Relaxed structures: Ca(111) on V2C(111) (ζ-Fe2N structure)

The metal film is strained to fit the substrate, and the learned potential PET-MAD placed it. DFT then relaxed the substrate's upper half and the film's two nearest planes, with the rest of the film rigid.

The strained film alone (40 Ca atoms), relaxed in r2SCAN+rVV10:
40
Lattice="3.7089 6.6322 0 -16.4643 6.6322 0 0 0 30.6102" pbc="T T F"
Ca -3.322 2.129 15.468
Ca 0.697 2.119 15.507
Ca -5.506 5.422 15.496
Ca -1.467 5.449 15.487
Ca 2.541 5.436 15.486
Ca -9.556 5.456 15.492
Ca -11.792 8.746 15.487
Ca -7.667 8.758 15.485
Ca -3.668 8.751 15.483
Ca -9.89 12.039 15.488
Ca -5.301 3.112 18.606
Ca -1.271 3.115 18.609
Ca -15.55 6.429 18.615
Ca -11.53 6.415 18.613
Ca -7.478 6.425 18.618
Ca -3.447 6.428 18.618
Ca 0.59 6.427 18.621
Ca -13.696 9.749 18.625
Ca -9.666 9.726 18.6
Ca -5.623 9.746 18.618
Ca -1.056 0.796 21.819
Ca -7.271 4.113 21.819
Ca -3.236 4.113 21.819
Ca 0.798 4.113 21.819
Ca -13.486 7.429 21.819
Ca -9.451 7.429 21.819
Ca -5.417 7.429 21.819
Ca -1.382 7.429 21.819
Ca -11.631 10.745 21.819
Ca -7.597 10.745 21.819
Ca -3.128 1.902 25.023
Ca 0.907 1.902 25.023
Ca -9.343 5.218 25.023
Ca -5.308 5.218 25.023
Ca -1.273 5.218 25.023
Ca 2.761 5.218 25.023
Ca -11.523 8.534 25.023
Ca -7.488 8.534 25.023
Ca -3.454 8.534 25.023
Ca -9.668 11.85 25.023

The substrate's slab alone (36 C and 72 V atoms), relaxed in r2SCAN+rVV10:
108
Lattice="3.7089 6.6322 0 -16.4643 6.6322 0 0 0 30.6102" pbc="T T F"
V -13.917 7.407 5.5
V -7.192 7.407 5.5
V -0.468 7.407 5.5
V -11.197 7.047 6.039
V -4.472 7.047 6.039
V 2.252 7.047 6.039
C -2.794 1.931 6.113
C -11.047 5.074 6.149
C -4.323 5.074 6.149
C 2.402 5.074 6.149
C -12.534 8.563 6.113
C -5.81 8.563 6.113
V -9.096 5.203 6.28
V -2.371 5.203 6.28
V -12.111 11.835 6.28
V -6.247 4.966 6.545
V 0.477 4.966 6.545
V -9.263 11.598 6.545
C -6.199 3.021 6.844
C 0.525 3.021 6.844
V -4.213 3.2 6.836
C -9.214 9.653 6.844
V -13.953 9.832 6.836
V -7.229 9.832 6.836
C -14.389 6.359 6.992
C -7.665 6.359 6.992
C -0.941 6.359 6.992
V -1.425 2.971 7.198
V -11.165 9.604 7.198
V -4.44 9.604 7.198
V -15.833 7.741 7.429
V -9.109 7.741 7.429
V -2.384 7.741 7.429
V -12.996 7.47 7.928
V -6.271 7.47 7.928
V 0.453 7.47 7.928
V -10.943 5.711 8.219
V -4.218 5.711 8.219
V 2.506 5.711 8.219
V -8.09 5.434 8.692
V -1.366 5.434 8.692
V -11.105 12.066 8.692
V -6.013 3.531 8.929
V 0.711 3.531 8.929
V -9.029 10.163 8.929
C -7.998 3.458 9.151
C -1.274 3.458 9.151
C -16.23 6.774 9.151
C -9.506 6.774 9.151
C -2.782 6.774 9.151
C -11.014 10.09 9.151
V -3.259 3.301 9.323
V -12.999 9.933 9.323
V -6.275 9.933 9.323
V -1.147 1.538 9.69
V -10.887 8.17 9.69
V -4.163 8.17 9.69
C -3.122 1.375 9.874
C -11.349 4.676 9.863
C -4.625 4.676 9.863
C 2.1 4.676 9.863
C -12.861 8.007 9.874
C -6.137 8.007 9.874
V -14.85 7.923 10.079
V -8.125 7.923 10.079
V -1.401 7.923 10.079
V -12.767 6.027 10.328
V -6.043 6.027 10.328
V 0.682 6.027 10.328
V -9.924 5.752 10.801
V -3.199 5.752 10.801
V -12.939 12.384 10.801
V -7.867 3.991 11.092
V -1.143 3.991 11.092
V -10.883 10.623 11.092
V -5.03 3.717 11.59
V 1.695 3.717 11.59
V -8.045 10.35 11.59
V -2.974 1.856 11.822
V -12.713 8.488 11.822
V -5.989 8.488 11.822
C -6.472 5.102 12.026
C 0.253 5.102 12.026
C -9.487 11.734 12.026
V -0.185 1.627 12.181
V -9.925 8.26 12.181
V -3.201 8.26 12.181
C -14.665 8.438 12.172
C -7.941 8.438 12.172
C -1.216 8.438 12.172
V -14.615 6.494 12.468
V -7.891 6.494 12.468
V -1.167 6.494 12.468
V -11.767 6.258 12.741
V -5.043 6.258 12.741
V 1.682 6.258 12.741
C -1.603 2.896 12.906
C -9.816 6.387 12.87
C -3.091 6.387 12.87
C -11.342 9.528 12.906
C -4.618 9.528 12.906
C -12.831 13.02 12.87
V -9.666 4.415 12.973
V -2.941 4.415 12.973
V -12.681 11.047 12.973
V -6.94 4.049 13.516
V -0.216 4.049 13.516
V -9.955 10.681 13.516

The strained film alone (40 Ca atoms), relaxed in r2SCAN+rVV10:
40
Lattice="3.7089 6.6322 0 -16.4643 6.6322 0 0 0 30.6102" pbc="T T F"
Ca -3.728 2.878 15.277
Ca 0.307 2.878 15.277
Ca -13.978 6.194 15.277
Ca -9.943 6.194 15.277
Ca -5.908 6.194 15.277
Ca -1.874 6.194 15.277
Ca 2.161 6.194 15.277
Ca -12.123 9.51 15.277
Ca -8.089 9.51 15.277
Ca -4.054 9.51 15.277
Ca -5.684 3.817 18.412
Ca -1.649 3.817 18.412
Ca -15.933 7.133 18.412
Ca -11.899 7.133 18.412
Ca -7.864 7.133 18.412
Ca -3.829 7.133 18.412
Ca 0.205 7.133 18.412
Ca -14.079 10.449 18.412
Ca -10.044 10.449 18.412
Ca -6.01 10.449 18.412
Ca -1.436 1.499 21.61
Ca -11.686 4.815 21.61
Ca -7.651 4.815 21.61
Ca -3.616 4.815 21.61
Ca 0.418 4.815 21.61
Ca -13.866 8.131 21.61
Ca -9.831 8.131 21.61
Ca -5.797 8.131 21.61
Ca -1.762 8.131 21.61
Ca -12.012 11.447 21.61
Ca -3.508 2.604 24.813
Ca 0.527 2.604 24.813
Ca -13.757 5.921 24.813
Ca -9.723 5.921 24.813
Ca -5.688 5.921 24.813
Ca -1.653 5.921 24.813
Ca 2.381 5.921 24.813
Ca -11.903 9.237 24.813
Ca -7.868 9.237 24.813
Ca -3.834 9.237 24.813
